Relaxed structures from a DFT study of an adatom of Co on free-standing monolayer 2H-WS2

They can include metastable forms and reference structures, such as a clean host or a free molecule. Learned potentials proposed many of the starting structures, and made any amorphous part.

A slab (CoS72W36, net moment 1 μB), relaxed in rev-vdW-DF2:
109
Lattice="19.0394 0 0 -9.5197 16.4886 0 0 0 19" pbc="T T F"
S 3.177 1.835 7.435
S 6.346 1.834 7.429
S 9.523 1.832 7.426
S 12.701 1.831 7.432
S 15.874 1.827 7.444
S -1.584 4.576 7.436
S 1.587 4.581 7.431
S 4.761 4.58 7.426
S 7.936 4.579 7.424
S 11.111 4.578 7.426
S 14.284 4.573 7.432
S -3.173 7.328 7.426
S -0.001 7.327 7.426
S 3.172 7.33 7.422
S 6.348 7.328 7.422
S 9.522 7.326 7.424
S 12.695 7.325 7.426
S -4.762 10.078 7.426
S -1.59 10.079 7.425
S 1.584 10.078 7.423
S 4.758 10.077 7.422
S 7.934 10.075 7.427
S 11.105 10.076 7.429
S -6.355 12.83 7.437
S -3.182 12.83 7.431
S -0.004 12.826 7.425
S 3.173 12.826 7.427
S 6.346 12.824 7.432
S 9.52 12.82 7.436
S -4.77 15.577 7.437
S -1.589 15.574 7.426
S 1.587 15.573 7.426
S 4.765 15.572 7.436
S 0.005 1.826 7.454
S -7.949 15.581 7.466
S 7.941 15.57 7.455
W 3.176 0.024 9.018
W 6.348 0.002 9.005
W 9.519 0 9.001
W 15.865 0 9.023
W 19.023 0.01 9.019
W -1.587 2.75 9.023
W 7.936 2.749 9.001
W 11.109 2.747 9.003
W 14.284 2.746 9.015
W 1.604 2.755 9.017
W 4.764 2.753 9.009
W -3.173 5.499 9.005
W 0.001 5.499 9.008
W 3.177 5.502 9.001
W 6.349 5.497 8.999
W 9.522 5.495 9
W 12.695 5.494 9.003
W -4.76 8.245 9.001
W -1.588 8.247 9.001
W 1.586 8.247 8.999
W 4.76 8.245 8.997
W 7.934 8.241 8.999
W 11.107 8.241 9.001
W -3.176 10.994 9.002
W -0.003 10.994 9
W 3.171 10.992 8.999
W 6.343 10.986 9.001
W 9.518 10.986 9.01
W 12.692 10.99 9.005
W -4.767 13.744 9.011
W -1.589 13.742 9.002
W 1.584 13.74 9.001
W 4.758 13.738 9.008
W 7.936 13.721 9.017
W 11.087 13.726 9.018
W 3.17 16.487 9.005
S 3.184 1.845 10.597
S 6.354 1.835 10.58
S 9.521 1.832 10.577
S 12.691 1.83 10.582
S 15.869 1.831 10.598
S -1.59 4.594 10.585
S 1.596 4.597 10.583
S 4.765 4.589 10.578
S 7.936 4.581 10.575
S 11.107 4.579 10.577
S 14.281 4.583 10.582
S -3.173 7.333 10.578
S 0 7.335 10.577
S 3.174 7.334 10.574
S 6.346 7.328 10.573
S 9.52 7.325 10.575
S 12.694 7.327 10.577
S -4.759 10.075 10.578
S -1.588 10.079 10.576
S 1.584 10.078 10.575
S 4.755 10.073 10.575
S 7.928 10.068 10.579
S 11.108 10.068 10.58
S -6.348 12.814 10.584
S -3.175 12.825 10.579
S -0.003 12.824 10.576
S 3.168 12.821 10.577
S 6.337 12.808 10.584
S 9.514 12.808 10.597
S -4.752 15.579 10.584
S -1.585 15.573 10.578
S 1.582 15.571 10.578
S 4.747 15.569 10.585
S 0.018 1.914 10.655
S -7.88 15.542 10.656
S 7.872 15.516 10.655
Co 18.999 0.026 11.578

A slab (CoS72W36, charge -1), relaxed in rev-vdW-DF2:
109
Lattice="19.0394 0 0 -9.5197 16.4886 0 0 0 19" pbc="T T F"
S 0 1.831 7.467
S 3.172 1.831 7.468
S 6.342 1.832 7.465
S 9.52 1.831 7.464
S 12.697 1.832 7.465
S 15.868 1.831 7.469
S -1.584 4.58 7.463
S 1.584 4.581 7.463
S 4.757 4.577 7.465
S 7.932 4.58 7.464
S 11.107 4.58 7.464
S 14.282 4.577 7.465
S -3.172 7.329 7.461
S 0 7.328 7.461
S 3.172 7.329 7.461
S 6.346 7.329 7.464
S 9.52 7.329 7.464
S 12.693 7.329 7.463
S -4.759 10.077 7.461
S -1.586 10.077 7.46
S 1.586 10.077 7.46
S 4.759 10.077 7.461
S 7.935 10.08 7.465
S 11.105 10.08 7.465
S -6.345 12.826 7.463
S -3.173 12.825 7.461
S 0 12.824 7.46
S 3.173 12.825 7.461
S 6.345 12.826 7.463
S 9.52 12.826 7.468
S -7.934 15.573 7.467
S -4.761 15.57 7.463
S -1.586 15.571 7.461
S 1.586 15.571 7.461
S 4.761 15.57 7.463
S 7.934 15.573 7.467
W 0 0 9.013
W 3.176 0.001 9.043
W 15.863 0.002 9.043
W -1.589 2.75 9.043
W 4.758 2.747 9.044
W 7.932 2.747 9.039
W 11.107 2.747 9.039
W 14.282 2.747 9.044
W 1.589 2.75 9.043
W -3.172 5.499 9.037
W 0 5.499 9.039
W 3.172 5.499 9.037
W 6.345 5.496 9.039
W 9.52 5.496 9.038
W 12.695 5.496 9.039
W -4.758 8.245 9.037
W -1.586 8.246 9.036
W 1.586 8.246 9.036
W 4.758 8.245 9.037
W 7.932 8.246 9.039
W 11.107 8.246 9.038
W -6.343 10.992 9.037
W -3.171 10.992 9.036
W 0 10.992 9.036
W 3.171 10.992 9.036
W 6.343 10.992 9.037
W 9.52 10.995 9.044
W -7.933 13.737 9.043
W -4.758 13.739 9.039
W -1.585 13.739 9.036
W 1.585 13.739 9.036
W 4.758 13.739 9.039
W 7.933 13.737 9.043
W -3.171 16.486 9.037
W 0 16.486 9.037
W 3.171 16.486 9.037
S 3.169 1.829 10.622
S 6.346 1.829 10.614
S 9.52 1.83 10.612
S 12.693 1.829 10.614
S 15.871 1.83 10.622
S -1.588 4.585 10.614
S 1.588 4.585 10.614
S 4.757 4.581 10.614
S 7.932 4.58 10.613
S 11.107 4.58 10.613
S 14.282 4.581 10.614
S -3.172 7.331 10.612
S 0 7.331 10.612
S 3.172 7.331 10.612
S 6.345 7.329 10.612
S 9.52 7.329 10.613
S 12.695 7.329 10.612
S -4.757 10.076 10.612
S -1.585 10.077 10.612
S 1.585 10.077 10.612
S 4.757 10.076 10.612
S 7.931 10.078 10.614
S 11.109 10.078 10.614
S -6.343 12.821 10.614
S -3.171 12.823 10.612
S 0 12.823 10.612
S 3.171 12.823 10.612
S 6.343 12.821 10.614
S 9.52 12.83 10.622
S -4.755 15.572 10.614
S -1.585 15.57 10.612
S 1.585 15.57 10.612
S 4.755 15.572 10.615
S 0 1.882 10.687
S -7.89 15.548 10.688
S 7.89 15.547 10.687
Co 0 0 11.54
